Relaxed structures: Si0.125Ge0.875/Si0.75Ge0.25 on Si0.375Ge0.625(001)

Each layer is strained to the substrate's lattice, and an alloy is one quasirandom cell.

Bulk Si0.75Ge0.25, strained in its (001) plane (8 Ge and 24 Si atoms), relaxed in r2SCAN+rVV10:
32
Lattice="7.8743 0 0 0 7.8743 0 0 0 10.826" pbc="T T T"
Si 0.003 0.008 0.683
Si 3.933 0.004 0.677
Si 0.023 3.931 0.656
Si 3.914 3.935 0.651
Si 5.898 0.024 2.006
Si 1.972 3.94 2.012
Ge 5.902 3.911 1.998
Si 1.976 7.872 2.019
Si 1.996 1.968 3.34
Si 5.877 1.948 3.367
Si 1.972 5.907 3.362
Ge 5.901 5.928 3.391
Ge 0.003 1.959 4.689
Si 3.932 1.985 4.71
Si 0.032 5.912 4.718
Si 3.904 5.889 4.738
Ge 3.932 0.007 6.096
Si 3.912 3.931 6.068
Ge 0.026 3.955 6.089
Ge 0.005 7.854 6.119
Si 1.973 0.024 7.474
Si 1.997 3.912 7.451
Ge 5.876 3.941 7.468
Si 5.901 7.871 7.49
Si 5.903 1.948 8.831
Si 1.973 1.968 8.805
Ge 1.978 5.906 8.813
Si 5.899 5.927 8.839
Si 0.01 1.966 10.149
Si 3.928 1.962 10.154
Si 3.956 5.913 10.181
Si 7.858 5.91 10.175

A superlattice of the two layers (52 Ge and 44 Si atoms), relaxed in r2SCAN:
96
Lattice="7.8743 0 0 0 7.8743 0 0 0 33.2195" pbc="T T T"
Ge 3.898 0.002 0.687
Ge 3.931 3.933 0.651
Ge 0.007 3.954 0.689
Si 0.041 7.859 0.723
Si 1.954 0.005 2.099
Ge 5.925 -0.001 2.074
Ge 1.979 3.93 2.107
Ge 5.896 3.937 2.095
Ge 1.994 1.939 3.518
Ge 5.88 1.963 3.524
Ge 1.969 5.933 3.496
Ge 5.905 5.91 3.513
Ge 0.001 1.966 4.928
Si 3.936 1.961 4.925
Ge 0.003 5.908 4.939
Ge 3.933 5.913 4.932
Ge 3.938 0.03 6.335
Ge 3.934 3.908 6.33
Ge 7.873 0.008 6.366
Ge 0.002 3.929 6.362
Ge 1.978 0.011 7.778
Ge 5.896 0.01 7.779
Ge 1.974 3.926 7.784
Ge 5.9 3.926 7.786
Ge 1.993 1.965 9.229
Ge 5.881 1.961 9.234
Ge 1.969 5.909 9.196
Ge 5.905 5.913 9.201
Ge 0.003 1.938 10.645
Si 3.934 1.964 10.625
Ge 0.002 5.936 10.644
Ge 3.935 5.909 10.623
Ge 3.913 0.028 12.034
Ge 3.937 3.909 12.017
Ge 7.873 3.932 12.043
Si 0.022 0.005 12.058
Si 1.948 0.007 13.417
Ge 5.926 0.011 13.435
Ge 1.974 3.928 13.457
Ge 5.898 3.926 13.462
Ge 1.964 5.946 14.826
Ge 1.987 1.926 14.853
Ge 5.884 1.961 14.901
Ge 5.906 5.913 14.862
Ge 0.016 1.957 16.295
Si 3.918 1.953 16.276
Ge 0.009 5.918 16.29
Ge 3.924 5.923 16.273
Si 3.931 0.024 17.646
Si 0.037 3.936 17.645
Si 3.897 3.915 17.602
Si 0.003 0.003 17.689
Si 1.982 0 19.002
Si 5.889 0.022 18.985
Si 1.979 3.938 18.995
Ge 5.893 3.914 18.954
Si 1.999 1.968 20.325
Si 5.872 1.952 20.337
Si 1.98 5.907 20.342
Ge 5.892 5.924 20.366
Ge 0 1.961 21.665
Si 3.934 1.987 21.691
Si 0.03 5.912 21.689
Si 3.904 5.888 21.724
Ge 3.934 0.008 23.079
Si 3.912 3.93 23.051
Ge 0.026 3.957 23.067
Ge 0.002 7.853 23.097
Si 1.998 3.912 24.432
Si 1.973 0.025 24.457
Ge 5.876 3.942 24.451
Si 5.901 7.871 24.475
Si 5.902 1.95 25.815
Si 1.974 1.97 25.789
Ge 1.979 5.904 25.797
Si 5.898 5.926 25.824
Si 0.01 1.969 27.129
Si 3.929 1.965 27.142
Si 3.957 5.911 27.171
Si 7.857 5.907 27.157
Si 0.006 0.009 28.48
Si 3.934 0.004 28.489
Si 0.022 3.93 28.467
Si 3.918 3.934 28.476
Si 5.907 0.026 29.805
Si 1.966 3.941 29.826
Ge 5.911 3.91 29.831
Si 1.97 7.872 29.823
Si 1.989 1.964 31.146
Si 5.889 1.93 31.188
Si 1.963 5.911 31.172
Ge 5.916 5.946 31.207
Ge 0.015 1.931 32.53
Si 3.927 1.956 32.502
Si 3.904 5.916 32.523
Si 0.038 5.941 32.562
